Relaxed point defects in SnSr2O4 (P42/ncm)

Each is one defect in a periodic cell, named by the atoms that it adds and removes. Nearby atoms may have rearranged, and its site needn't be the most stable one. Unless it was free, the lattice is the bulk crystal's, which may come from another functional.

One O vacancy (O63Sn16Sr32, charge +2), loosely relaxed in r2SCAN:
111
Lattice="11.5454 0 0 0 11.5454 0 0 0 12.5017" pbc="T T T"
Sn 8.696 2.856 0.032
O 10.111 7.225 0.045
Sn 2.856 8.694 0.032
Sn 8.671 8.669 0.035
O 7.223 10.106 0.043
O 10.096 4.346 0.235
O 4.345 10.097 0.232
O 4.318 4.321 0.25
O 10.238 1.407 0.466
O 10.145 10.146 0.513
O 1.405 10.234 0.471
Sr 3.102 0.099 1.842
Sr 5.839 2.894 1.83
Sr 0.099 3.101 1.844
Sr 2.894 5.839 1.831
Sr 8.544 5.808 1.827
Sr 5.807 8.544 1.828
Sr 8.455 0.08 1.859
Sr 0.08 8.452 1.859
O 5.834 0.222 2.033
O 2.656 2.656 2.009
O 8.388 2.789 2.044
O 0.225 5.83 2.034
O 5.931 5.931 1.979
O 2.794 8.385 2.043
O 8.413 8.413 2.043
O 11.342 3.004 4.201
O 5.561 3.114 4.205
O 3.115 5.559 4.206
O 8.855 5.56 4.199
O 5.563 8.854 4.199
O 11.38 8.936 4.191
O 3.004 11.34 4.201
O 8.936 11.377 4.191
Sr 2.957 2.956 4.414
Sr 8.716 2.959 4.419
Sr 5.709 5.708 4.405
Sr 11.474 5.687 4.442
Sr 2.962 8.715 4.419
Sr 8.717 8.716 4.404
Sr 5.687 11.471 4.442
Sr 11.477 11.476 4.557
O 7.216 1.437 5.913
O 1.439 7.214 5.912
O 1.436 1.434 5.977
O 7.211 7.209 5.96
Sn 2.889 0.001 6.25
Sn 8.65 0 6.232
O 4.331 1.439 6.202
Sn 0.002 2.887 6.25
Sn 5.777 2.889 6.24
O 1.441 4.33 6.204
Sn 2.891 5.775 6.241
Sn 8.656 5.771 6.239
O 10.095 7.225 6.183
Sn 0.002 8.648 6.232
Sn 5.773 8.655 6.239
O 7.227 10.093 6.185
O 10.119 1.424 6.296
O 7.226 4.321 6.261
O 4.323 7.224 6.261
O 1.426 10.118 6.296
O 10.106 4.324 6.518
O 4.326 10.104 6.518
O 10.129 10.127 6.518
O 4.33 4.329 6.564
Sr 0.077 0.075 8.072
Sr 5.831 0.056 8.051
Sr 2.827 2.826 8.056
Sr 8.608 2.798 8.092
Sr 0.059 5.828 8.052
Sr 5.852 5.849 8.057
Sr 2.799 8.608 8.093
Sr 8.602 8.6 8.085
O 2.717 0.217 8.284
O 8.417 0.171 8.259
O 5.991 2.65 8.274
O 0.217 2.714 8.285
O 2.652 5.99 8.275
O 8.497 5.978 8.285
O 0.172 8.414 8.258
O 5.98 8.494 8.285
O 3.032 3.029 10.448
O 5.548 5.545 10.418
O 11.353 5.642 10.45
O 11.258 11.255 10.42
O 5.644 11.354 10.449
O 9.014 2.851 10.517
O 8.91 8.909 10.513
O 2.845 9.014 10.518
Sr 3.027 0.005 10.629
Sr 5.7 2.947 10.644
Sr 0.006 3.024 10.63
Sr 2.949 5.697 10.645
Sr 11.478 8.602 10.594
Sr 8.606 11.474 10.594
Sr 8.73 5.702 10.668
Sr 5.707 8.731 10.667
O 1.408 1.401 12.221
O 7.222 7.217 12.161
O 7.273 1.403 12.255
O 1.408 7.267 12.256
O 4.349 1.455 12.442
O 1.452 4.343 12.44
O 7.232 4.307 12.375
Sn 5.771 5.77 12.437
O 4.313 7.235 12.37
Sn 11.517 11.515 12.357
Sn 5.79 0.004 12.482
Sn 2.878 2.877 12.484
Sn 0.004 5.789 12.482

One O vacancy (O63Sn16Sr32, charge +1, atomic moments summing to 0.5 μB), loosely relaxed in r2SCAN:
111
Lattice="11.5454 0 0 0 11.5454 0 0 0 12.5017" pbc="T T T"
Sn 0.004 0.002 0.031
Sn 8.656 2.891 0.004
O 10.125 7.233 0.033
Sn 2.892 8.655 0.004
Sn 8.665 8.663 0.028
O 7.232 10.12 0.033
O 10.131 1.472 0.186
O 1.468 10.125 0.189
O 4.323 4.326 0.281
O 10.08 4.359 0.267
O 4.357 10.082 0.265
O 10.111 10.114 0.467
Sr 3.02 0.079 1.824
Sr 8.492 0.101 1.835
Sr 5.825 2.867 1.834
Sr 0.08 3.018 1.824
Sr 2.867 5.824 1.835
Sr 8.559 5.817 1.835
Sr 0.102 8.489 1.834
Sr 5.816 8.559 1.836
O 5.864 0.224 2.036
O 2.672 2.67 2.018
O 8.388 2.761 2.037
O 0.226 5.862 2.036
O 5.949 5.95 2.001
O 2.766 8.386 2.037
O 8.398 8.398 2.045
O 11.337 3.046 4.207
O 5.557 3.106 4.215
O 3.108 5.556 4.215
O 8.866 5.555 4.209
O 5.557 8.863 4.209
O 11.373 8.904 4.192
O 3.046 11.336 4.207
O 8.905 11.37 4.193
Sr 2.946 2.946 4.413
Sr 8.721 2.957 4.413
Sr 5.706 5.704 4.409
Sr 11.475 5.687 4.437
Sr 2.959 8.72 4.412
Sr 8.728 8.726 4.401
Sr 5.688 11.472 4.437
Sr 11.477 11.476 4.499
O 7.218 1.44 5.927
O 1.443 7.216 5.928
O 7.213 7.211 5.938
O 1.435 1.433 5.956
Sn 8.654 0.001 6.237
O 4.328 1.439 6.223
Sn 5.772 2.888 6.248
O 1.44 4.326 6.224
Sn 2.889 5.769 6.248
Sn 8.659 5.774 6.244
O 10.1 7.224 6.205
Sn 0.003 8.652 6.237
Sn 5.777 8.657 6.244
O 7.226 10.099 6.206
O 10.118 1.425 6.269
Sn 0.001 2.884 6.255
O 7.221 4.326 6.261
O 4.328 7.218 6.261
O 1.426 10.116 6.27
Sn 2.885 11.544 6.255
O 10.106 4.327 6.543
O 4.328 10.104 6.544
O 10.125 10.123 6.513
O 4.329 4.327 6.576
Sr 0.063 0.061 8.116
Sr 5.845 0.055 8.071
Sr 2.817 2.817 8.075
Sr 8.596 2.803 8.08
Sr 0.058 5.843 8.072
Sr 5.852 5.848 8.068
Sr 2.804 8.596 8.08
Sr 8.612 8.611 8.094
O 2.684 0.21 8.291
O 8.454 0.174 8.277
O 5.991 2.648 8.277
O 0.209 2.681 8.291
O 2.652 5.991 8.277
O 8.478 5.995 8.282
O 0.174 8.451 8.277
O 5.997 8.474 8.282
O 3.085 3.082 10.446
O 5.555 5.554 10.429
O 8.916 3.004 10.47
O 11.338 5.593 10.451
O 3.005 8.914 10.469
O 8.912 8.909 10.498
O 5.594 11.339 10.451
O 11.312 11.311 10.525
Sr 5.698 2.953 10.644
Sr 2.953 5.694 10.644
Sr 11.493 2.971 10.657
Sr 8.73 5.701 10.663
Sr 5.705 8.731 10.662
Sr 11.49 8.695 10.653
Sr 2.973 11.49 10.657
Sr 8.697 11.486 10.652
O 1.445 1.439 12.19
O 7.231 1.43 12.222
O 1.434 7.226 12.222
O 7.222 7.218 12.164
O 7.211 4.326 12.42
O 4.33 7.213 12.417
Sn 5.78 0 12.48
O 4.332 1.44 12.463
Sn 2.886 2.885 12.481
O 1.437 4.326 12.462
Sn 0.002 5.779 12.48
Sn 5.772 5.771 12.457

One Sr vacancy (O64Sn16Sr31, charge -2), relaxed in r2SCAN:
111
Lattice="11.5454 0 0 0 11.5454 0 0 0 12.5017" pbc="T T T"
Sn 5.777 0.008 0.003
Sn 0.009 5.777 0.002
Sn 8.651 8.65 -0.001
O 10.099 1.445 0.074
O 1.445 10.098 0.076
Sn 11.542 11.541 0.053
O 4.324 4.323 0.208
O 10.099 4.342 0.328
O 4.343 10.098 0.327
O 10.099 10.099 0.389
Sr 2.856 0.095 1.846
Sr 8.546 0.099 1.838
Sr 0.096 2.855 1.847
Sr 0.1 8.545 1.836
Sr 5.806 2.938 1.885
Sr 2.938 5.805 1.885
Sr 8.476 5.8 1.899
O 5.947 5.948 1.896
Sr 5.799 8.477 1.901
O 5.982 0.273 2.016
O 2.719 2.718 2.027
O 8.398 2.747 2.035
O 0.276 5.981 2.016
O 2.749 8.396 2.036
O 8.387 8.388 2.022
O 0.255 0.254 2.07
O 5.484 2.722 4.219
O 11.379 3.082 4.226
O 2.725 5.486 4.219
O 9.029 5.552 4.204
O 11.343 8.861 4.197
O 5.553 9.027 4.205
O 8.863 11.342 4.198
O 3.083 11.38 4.226
Sr 5.704 0.044 4.41
Sr 2.953 2.955 4.429
Sr 8.74 2.976 4.431
Sr 0.049 5.702 4.41
Sr 2.978 8.741 4.432
Sr 8.723 8.722 4.401
Sr 11.494 11.492 4.428
O 1.461 1.46 5.961
O 7.246 1.454 6.006
O 1.456 7.246 6.006
O 7.336 7.335 6.025
O 10.123 1.418 6.215
Sn 5.768 2.916 6.218
Sn 2.916 5.767 6.219
Sn 8.647 5.772 6.193
Sn 5.773 8.646 6.194
Sn 11.543 8.657 6.245
O 1.419 10.123 6.215
Sn 8.658 11.542 6.245
Sn 2.885 -0.001 6.276
Sn 0.001 2.885 6.275
O 7.29 4.258 6.255
O 10.144 7.188 6.275
O 4.259 7.288 6.256
O 7.189 10.143 6.277
O 4.332 1.421 6.403
O 1.421 4.332 6.404
O 10.079 10.078 6.522
O 4.275 4.275 6.556
O 10.104 4.313 6.571
O 4.314 10.103 6.572
Sr 5.839 5.836 7.976
Sr 0.034 0.033 8.103
Sr 5.86 0.075 8.059
Sr 2.803 2.805 8.071
Sr 8.589 2.83 8.069
Sr 0.078 5.858 8.06
Sr 2.83 8.591 8.069
Sr 8.569 8.569 8.063
O 2.602 0.164 8.311
O 8.508 0.198 8.297
O 0.162 2.601 8.311
O 5.997 2.716 8.28
O 2.718 5.998 8.28
O 8.46 5.956 8.263
O 0.198 8.506 8.297
O 5.956 8.456 8.264
O 3.057 3.053 10.443
O 5.541 5.54 10.382
O 8.936 3.064 10.462
O 11.345 5.556 10.461
O 3.064 8.935 10.463
O 8.918 8.917 10.468
O 5.556 11.347 10.461
O 11.338 11.337 10.517
Sr 5.693 2.947 10.64
Sr 2.947 5.69 10.641
Sr 8.75 5.692 10.634
Sr 5.693 8.752 10.633
Sr 11.491 2.938 10.666
Sr 11.487 8.737 10.671
Sr 2.938 11.489 10.666
Sr 8.738 11.486 10.67
O 7.227 7.227 12.06
O 1.439 1.438 12.221
O 7.231 1.442 12.163
O 1.443 7.23 12.162
O 7.223 4.325 12.381
Sn 5.781 5.781 12.401
O 4.326 7.223 12.378
O 4.317 1.435 12.484
Sn 2.886 2.885 12.483
Sn 8.659 2.896 12.495
O 1.436 4.315 12.482
O 10.117 7.227 12.499
Sn 2.897 8.658 12.495
O 7.228 10.116 12.497

One Sr vacancy (O64Sn16Sr31, charge -1, atomic moments summing to 0.8 μB), relaxed in r2SCAN:
111
Lattice="11.5454 0 0 0 11.5454 0 0 0 12.5017" pbc="T T T"
Sn 5.776 0.006 -0.001
Sn 0.007 5.775 0.001
O 10.113 7.224 0.005
Sn 8.655 8.653 0.012
O 7.226 10.113 0.003
O 10.099 1.445 0.07
O 1.445 10.097 0.072
Sn 11.542 11.542 0.05
O 4.328 4.327 0.222
O 10.099 4.342 0.324
O 4.343 10.098 0.324
O 10.099 10.099 0.385
Sr 2.853 0.094 1.844
Sr 8.556 0.101 1.837
Sr 0.093 2.85 1.846
Sr 0.1 8.551 1.837
Sr 5.812 2.905 1.861
Sr 2.912 5.813 1.865
Sr 8.505 5.799 1.889
O 5.956 5.967 1.893
Sr 5.792 8.506 1.892
O 5.979 0.265 2.02
O 2.724 2.724 2.025
O 8.397 2.751 2.035
O 0.268 5.977 2.02
O 2.754 8.398 2.036
O 8.381 8.385 2.029
O 0.253 0.25 2.068
O 5.493 2.732 4.218
O 11.382 3.094 4.225
O 2.73 5.488 4.217
O 9.02 5.554 4.208
O 11.347 8.856 4.201
O 5.557 9.021 4.211
O 8.852 11.34 4.201
O 3.091 11.379 4.224
Sr 5.705 0.038 4.411
Sr 2.942 2.94 4.424
Sr 8.746 2.966 4.43
Sr 0.038 5.709 4.41
Sr 2.968 8.743 4.431
Sr 8.731 8.726 4.4
Sr 11.488 11.492 4.428
O 1.465 1.465 5.957
O 7.243 1.457 6.001
O 1.459 7.242 6.002
O 7.331 7.331 6.027
O 10.124 1.418 6.213
Sn 5.771 2.916 6.227
Sn 2.916 5.769 6.223
Sn 8.65 5.773 6.202
Sn 5.773 8.649 6.205
Sn 11.543 8.657 6.246
O 1.419 10.124 6.212
Sn 8.659 11.543 6.246
Sn 2.885 0.001 6.27
Sn 0 2.883 6.27
O 7.286 4.262 6.251
O 10.144 7.186 6.279
O 4.263 7.285 6.255
O 7.186 10.143 6.28
O 4.338 1.424 6.39
O 1.424 4.338 6.392
O 4.276 4.275 6.548
O 10.079 10.078 6.522
O 10.102 4.314 6.569
O 4.315 10.101 6.569
Sr 5.842 5.836 7.974
Sr 0.032 0.033 8.101
Sr 5.859 0.072 8.06
Sr 2.8 2.8 8.075
Sr 8.6 2.824 8.072
Sr 0.068 5.861 8.059
Sr 2.826 8.599 8.072
Sr 8.579 8.576 8.066
O 2.613 0.165 8.304
O 8.504 0.198 8.297
O 0.167 2.611 8.305
O 5.997 2.718 8.278
O 2.72 5.993 8.277
O 8.455 5.955 8.265
O 0.202 8.505 8.297
O 5.959 8.454 8.267
O 3.062 3.058 10.445
O 5.539 5.541 10.375
O 8.928 3.065 10.463
O 11.349 5.56 10.46
O 3.064 8.927 10.464
O 8.898 8.896 10.476
O 5.562 11.348 10.459
O 11.339 11.335 10.513
Sr 5.693 2.937 10.643
Sr 2.939 5.691 10.644
Sr 8.756 5.69 10.639
Sr 5.69 8.754 10.639
Sr 11.488 2.937 10.667
Sr 11.485 8.736 10.673
Sr 2.939 11.489 10.667
Sr 8.741 11.486 10.673
O 7.221 7.22 12.09
O 1.44 1.439 12.22
O 7.228 1.443 12.172
O 1.446 7.227 12.172
O 7.218 4.328 12.39
Sn 5.774 5.773 12.386
O 4.331 7.221 12.384
O 4.321 1.439 12.487
Sn 2.885 2.884 12.482
Sn 8.66 2.896 12.495
O 1.44 4.32 12.486
Sn 2.896 8.66 12.496

One Sn vacancy (O64Sn15Sr32, charge -4), loosely relaxed in r2SCAN:
111
Lattice="11.5454 0 0 0 11.5454 0 0 0 12.5017" pbc="T T T"
Sn 2.915 2.914 0.045
O 7.216 4.325 -0.001
Sn 0 5.774 0
Sn 2.878 8.667 0
O 1.482 10.06 0
O 4.429 1.534 0.066
O 1.528 4.423 0.063
O 10.017 10.021 0.165
O 10.118 4.323 0.361
O 4.351 4.355 0.361
O 4.321 10.12 0.363
Sr 2.476 0.056 1.725
Sr 0.055 2.468 1.726
Sr 8.934 0.037 1.761
Sr 5.871 2.768 1.827
Sr 8.639 5.839 1.811
Sr 2.765 5.872 1.827
Sr 5.836 8.64 1.812
Sr 0.034 8.949 1.763
O 6.115 0.188 2.027
O 6.024 6.024 2.035
O 0.187 6.113 2.027
O 8.417 8.419 2.036
O 2.718 2.717 2.102
O 8.415 2.701 2.062
O 2.705 8.415 2.063
O 0.073 0.064 2.358
O 5.568 3.13 4.212
O 11.305 3.143 4.204
O 3.132 5.568 4.212
O 8.87 5.566 4.221
O 5.567 8.871 4.223
O 3.143 11.307 4.205
Sr 11.472 5.751 4.345
O 11.302 8.832 4.255
O 8.828 11.304 4.254
Sr 5.75 11.472 4.347
Sr 2.954 2.955 4.397
Sr 8.737 2.95 4.39
Sr 5.716 5.715 4.385
Sr 2.951 8.738 4.39
Sr 8.726 8.727 4.396
Sr 11.427 11.431 4.565
O 1.457 1.458 5.913
O 7.209 1.456 5.911
O 1.456 7.21 5.909
O 7.213 7.214 5.925
O 4.341 1.453 6.218
O 10.07 1.476 6.25
Sn 5.775 2.888 6.242
Sn 11.543 2.915 6.219
O 1.452 4.342 6.216
Sn 2.888 5.775 6.241
Sn 2.914 11.543 6.22
Sn 8.631 0.003 6.279
O 7.208 4.337 6.25
Sn 8.657 5.771 6.257
O 4.336 7.209 6.251
O 10.092 7.204 6.277
Sn 0.002 8.631 6.278
Sn 5.77 8.658 6.258
O 1.474 10.071 6.25
O 7.204 10.094 6.281
O 4.332 4.332 6.574
O 10.09 4.336 6.587
O 4.335 10.09 6.59
O 10.088 10.089 6.585
Sr 0.116 0.118 7.933
Sr 2.819 2.82 8.103
Sr 8.594 2.809 8.108
Sr 5.831 5.83 8.114
Sr 2.806 8.595 8.109
Sr 8.591 8.591 8.101
Sr 5.794 0.073 8.154
O 2.714 0.246 8.243
O 0.242 2.718 8.245
Sr 0.073 5.793 8.152
O 8.403 0.24 8.295
O 5.978 2.674 8.277
O 2.674 5.979 8.276
O 8.417 5.978 8.286
O 0.237 8.398 8.294
O 5.978 8.415 8.287
O 11.484 11.468 10.14
O 8.845 3.133 10.436
O 3.129 8.839 10.437
O 8.828 8.827 10.397
O 3.126 3.128 10.462
O 11.357 5.431 10.473
O 5.52 5.522 10.464
O 5.432 11.358 10.473
Sr 11.513 2.62 10.738
Sr 5.707 2.906 10.688
Sr 2.905 5.708 10.688
Sr 8.778 5.676 10.672
Sr 5.673 8.78 10.672
Sr 2.591 11.508 10.735
Sr 11.49 9.065 10.773
Sr 9.081 11.489 10.773
O 7.226 1.424 12.136
O 1.428 7.221 12.138
O 7.193 7.191 12.138
O 1.525 1.526 12.333
O 10.015 7.12 12.433
O 7.117 10.012 12.436
Sn 5.772 0 12.5
O 10.064 1.485 12.498
Sn 8.667 2.878 12.499
Sn 5.772 5.772 12.5
O 4.329 7.219 12.5
Sn 8.63 8.631 12.453

One Sn vacancy (O64Sn15Sr32, charge -3, atomic moments summing to 0.8 μB), loosely relaxed in r2SCAN:
111
Lattice="11.5454 0 0 0 11.5454 0 0 0 12.5017" pbc="T T T"
Sn 2.91 2.911 0.049
Sn 0 5.773 0
Sn 2.874 8.672 -0.001
O 4.419 1.523 0.07
O 1.517 4.413 0.07
O 10.029 10.032 0.167
O 10.12 4.322 0.359
O 4.346 4.351 0.372
O 4.319 10.123 0.36
Sr 2.538 0.051 1.716
Sr 0.053 2.535 1.714
Sr 8.855 0.035 1.756
Sr 5.875 2.77 1.83
Sr 8.636 5.843 1.814
Sr 2.766 5.875 1.83
Sr 5.841 8.639 1.814
Sr 0.035 8.866 1.757
O 6.112 0.182 2.027
O 6.028 6.029 2.031
O 0.18 6.112 2.027
O 8.43 8.431 2.027
O 2.693 2.689 2.101
O 8.425 2.686 2.058
O 2.689 8.426 2.059
O 0.057 0.051 2.315
O 5.569 3.122 4.212
O 11.311 3.118 4.197
O 3.125 5.57 4.211
O 8.873 5.568 4.219
O 11.308 8.846 4.246
O 5.567 8.874 4.22
O 3.119 11.314 4.199
O 8.845 11.31 4.245
Sr 8.734 2.95 4.393
Sr 2.951 2.953 4.401
Sr 5.715 5.713 4.387
Sr 11.475 5.741 4.354
Sr 2.949 8.737 4.393
Sr 8.723 8.724 4.396
Sr 5.741 11.475 4.355
Sr 11.425 11.426 4.555
O 1.44 1.441 5.923
O 7.212 1.452 5.921
O 1.452 7.212 5.919
O 7.213 7.214 5.927
O 4.335 1.453 6.22
O 10.083 1.462 6.25
Sn 5.774 2.888 6.243
Sn 11.543 2.912 6.222
O 1.452 4.335 6.218
O 7.211 4.334 6.25
Sn 2.888 5.774 6.242
O 1.461 10.084 6.25
Sn 2.911 11.543 6.223
Sn 8.634 0.003 6.276
Sn 8.656 5.771 6.255
O 4.333 7.212 6.25
O 10.092 7.21 6.275
Sn 0.002 8.634 6.275
Sn 5.771 8.658 6.256
O 7.21 10.093 6.279
O 4.331 4.332 6.571
O 10.093 4.334 6.578
O 4.333 10.094 6.58
O 10.104 10.105 6.576
Sr 0.12 0.121 7.944
Sr 5.804 0.069 8.146
Sr 2.82 2.824 8.102
Sr 8.595 2.811 8.106
Sr 0.071 5.802 8.144
Sr 5.832 5.83 8.112
Sr 2.808 8.597 8.105
Sr 8.593 8.594 8.097
O 2.7 0.24 8.252
O 8.428 0.233 8.301
O 0.235 2.702 8.253
O 5.976 2.671 8.279
O 2.672 5.978 8.278
O 8.423 5.978 8.287
O 0.23 8.423 8.3
O 5.977 8.421 8.287
O 11.498 11.488 10.191
O 8.861 3.121 10.44
O 3.12 8.854 10.441
O 8.854 8.853 10.397
O 3.115 3.115 10.47
O 11.363 5.436 10.473
O 5.514 5.518 10.468
O 5.434 11.365 10.473
Sr 11.514 2.699 10.744
Sr 5.704 2.908 10.685
Sr 2.905 5.702 10.685
Sr 8.775 5.671 10.669
Sr 5.672 8.778 10.668
Sr 2.682 11.508 10.74
Sr 11.493 8.999 10.784
Sr 9.006 11.493 10.786
O 7.227 1.422 12.139
O 1.426 7.223 12.142
O 7.198 7.195 12.127
O 1.515 1.513 12.33
O 10.026 7.131 12.428
Sn 8.634 8.635 12.449
O 7.127 10.023 12.431
Sn 5.773 0 12.5
O 10.074 1.474 12.499
Sn 8.671 2.874 12.5
O 7.219 4.322 12.5
Sn 5.773 5.772 12.5
O 4.326 7.223 12.5
O 1.471 10.072 12.499

One interstitial O atom (O65Sn16Sr32, charge -2), loosely relaxed in r2SCAN:
113
Lattice="11.5454 0 0 0 11.5454 0 0 0 12.5017" pbc="T T T"
O 7.254 4.361 0.004
O 4.324 1.44 0.079
O 10.098 7.213 0.068
O 4.354 4.326 0.295
O 10.104 4.318 0.27
O 4.31 10.099 0.296
O 10.106 10.106 0.268
Sr 2.785 5.762 1.815
Sr 8.583 5.851 1.813
Sr 0.074 8.579 1.814
Sr 5.873 8.67 1.816
Sr 8.717 0.037 1.857
Sr 2.839 0.13 1.927
Sr 5.818 2.744 1.926
Sr 11.487 2.843 1.859
O 2.354 3.128 1.948
O 0.119 0.24 2.025
O 8.544 2.64 2.025
O 0.205 5.93 2.004
O 6.004 6.051 2.007
O 2.65 8.387 2.006
O 8.453 8.505 2.005
O 6.301 11.317 1.95
O 4.323 1.443 3.097
O 11.25 3.107 4.224
O 8.814 5.565 4.22
O 3.141 5.668 4.206
O 5.517 8.766 4.206
O 11.391 8.867 4.221
O 8.954 11.324 4.223
Sr 3.039 2.931 4.295
O 5.968 3.413 4.282
O 2.689 11.013 4.284
Sr 5.61 11.501 4.297
Sr 8.643 2.986 4.413
Sr 11.472 5.691 4.41
Sr 5.736 5.835 4.374
Sr 2.922 8.592 4.373
Sr 8.735 8.742 4.411
Sr 0.012 11.445 4.415
O 7.214 1.423 5.927
O 1.44 1.459 5.929
O 1.447 7.212 5.963
O 7.209 7.219 5.961
O 4.327 1.444 6.149
Sn 5.8 2.908 6.238
Sn 11.543 2.895 6.234
O 1.413 4.365 6.205
Sn 2.895 5.754 6.244
O 10.101 7.216 6.154
Sn 5.763 8.677 6.245
O 7.246 10.065 6.206
Sn 2.856 11.523 6.24
Sn 8.66 11.537 6.234
O 10.099 1.446 6.324
Sn 8.658 5.781 6.273
O 4.328 7.216 6.332
Sn 11.544 8.651 6.274
O 7.269 4.326 6.523
O 1.389 10.104 6.526
O 4.336 4.327 6.554
O 10.104 4.343 6.572
O 4.322 10.106 6.555
O 10.1 10.09 6.575
Sr 0.069 0.104 8.079
Sr 5.798 0.071 8.059
Sr 2.858 2.815 8.058
Sr 8.587 2.784 8.082
Sr 0.048 5.82 8.082
Sr 5.859 5.862 8.077
Sr 2.801 8.569 8.079
Sr 8.609 8.61 8.082
O 8.417 0.174 8.279
O 2.74 0.28 8.279
O 5.918 2.608 8.278
O 0.238 2.716 8.28
O 2.665 5.938 8.285
O 8.508 6.089 8.297
O 0.148 8.341 8.298
O 5.993 8.492 8.285
O 8.831 3.092 10.446
O 5.595 5.541 10.449
O 11.221 5.623 10.43
O 8.976 8.808 10.43
O 3.068 8.889 10.449
O 11.371 11.34 10.445
O 3.165 3.023 10.454
O 5.495 11.406 10.455
Sr 2.989 5.703 10.648
Sr 8.707 5.721 10.647
Sr 5.67 8.73 10.647
Sr 11.493 8.713 10.646
Sr 5.699 2.909 10.675
Sr 11.46 2.971 10.652
Sr 2.96 11.525 10.674
Sr 8.743 11.464 10.651
O 7.21 1.436 12.193
O 1.441 1.455 12.193
O 1.45 4.388 12.192
O 1.426 7.221 12.154
O 7.225 7.217 12.157
O 7.213 10.05 12.199
O 10.099 1.44 12.412
O 4.325 7.211 12.424
Sn 0.015 0.008 12.487
Sn 2.864 2.916 12.497
Sn 8.642 2.878 12.488
Sn 5.782 5.776 12.495
Sn 11.537 5.772 12.452
Sn 2.876 8.654 12.494
Sn 8.667 8.659 12.453
O 1.412 10.078 12.499
Sn 5.793 11.516 12.497

One interstitial O atom (O65Sn16Sr32, charge -1, atomic moments summing to 0.8 μB), loosely relaxed in r2SCAN:
113
Lattice="11.5454 0 0 0 11.5454 0 0 0 12.5017" pbc="T T T"
O 7.249 4.352 0.031
O 1.413 10.067 0.003
O 10.104 7.209 0.06
O 4.35 4.313 0.296
O 10.104 4.327 0.287
O 4.319 10.097 0.291
O 10.106 10.099 0.285
Sr 8.672 0.038 1.846
Sr 11.513 2.826 1.845
Sr 2.817 5.782 1.817
Sr 8.58 5.846 1.825
Sr 0.077 8.576 1.819
Sr 5.849 8.648 1.824
Sr 2.763 0.018 1.868
Sr 5.895 2.819 1.867
O 0.147 0.227 2.016
O 8.562 2.635 2.015
O 2.473 2.939 1.994
O 0.225 5.946 2.026
O 5.969 6.033 2.011
O 2.679 8.402 2.002
O 8.436 8.489 2.022
O 6.19 11.505 1.989
O 4.122 1.64 2.918
O 11.305 3.109 4.221
O 8.803 5.54 4.222
O 3.115 5.653 4.213
O 5.508 8.816 4.207
O 11.407 8.878 4.216
O 8.959 11.338 4.212
O 5.971 3.322 4.257
O 2.85 11.058 4.264
Sr 5.557 11.52 4.314
Sr 2.929 3.014 4.409
Sr 8.653 2.957 4.407
Sr 11.463 5.699 4.416
Sr 5.736 5.784 4.39
Sr 2.921 8.606 4.382
Sr 8.736 8.743 4.414
Sr 11.531 11.46 4.411
O 1.433 1.449 5.932
O 7.199 1.409 5.939
O 7.205 7.218 5.948
O 1.441 7.211 5.974
O 4.309 1.465 6.07
Sn 5.801 2.901 6.239
Sn 11.534 2.893 6.244
O 1.424 4.355 6.234
O 10.099 7.219 6.15
Sn 5.764 8.679 6.242
O 7.227 10.087 6.174
Sn 2.862 11.526 6.245
Sn 8.657 11.539 6.227
O 10.089 1.452 6.308
Sn 2.891 5.772 6.258
Sn 8.656 5.781 6.269
O 4.328 7.222 6.322
Sn 11.541 8.653 6.266
O 4.331 4.325 6.513
O 7.253 4.331 6.508
O 1.399 10.107 6.464
O 10.104 4.344 6.567
O 4.331 10.117 6.577
O 10.096 10.091 6.558
Sr 0.066 0.094 8.075
Sr 5.822 0.056 8.065
Sr 2.85 2.824 8.068
Sr 8.59 2.787 8.081
Sr 0.046 5.827 8.089
Sr 5.858 5.87 8.078
Sr 2.8 8.576 8.078
Sr 8.614 8.611 8.088
O 8.429 0.162 8.276
O 2.744 0.288 8.273
O 5.891 2.596 8.269
O 0.225 2.703 8.283
O 2.679 5.947 8.294
O 8.521 6.084 8.297
O 0.144 8.367 8.295
O 6.013 8.495 8.282
O 3.118 3.072 10.45
O 8.84 3.113 10.443
O 3.071 8.889 10.444
O 11.366 11.317 10.441
O 5.603 5.529 10.45
O 11.288 5.585 10.454
O 8.937 8.822 10.45
O 5.544 11.358 10.453
Sr 5.701 2.922 10.654
Sr 11.482 2.966 10.658
Sr 2.972 5.683 10.66
Sr 8.727 5.724 10.651
Sr 5.696 8.741 10.653
Sr 11.483 8.705 10.651
Sr 2.973 11.497 10.656
Sr 8.731 11.454 10.654
O 1.46 1.428 12.191
O 7.215 1.447 12.184
O 1.441 7.205 12.164
O 7.225 7.212 12.171
O 7.221 10.071 12.327
O 10.113 1.443 12.407
O 1.446 4.341 12.365
O 4.325 7.203 12.418
O 4.333 1.437 12.49
Sn 2.886 2.885 12.485
Sn 8.66 2.881 12.478
Sn 0.001 5.766 12.484
Sn 5.78 5.772 12.488
Sn 2.884 8.648 12.48
Sn 8.666 8.654 12.479
Sn 0.006 11.542 12.475
Sn 5.787 11.53 12.494
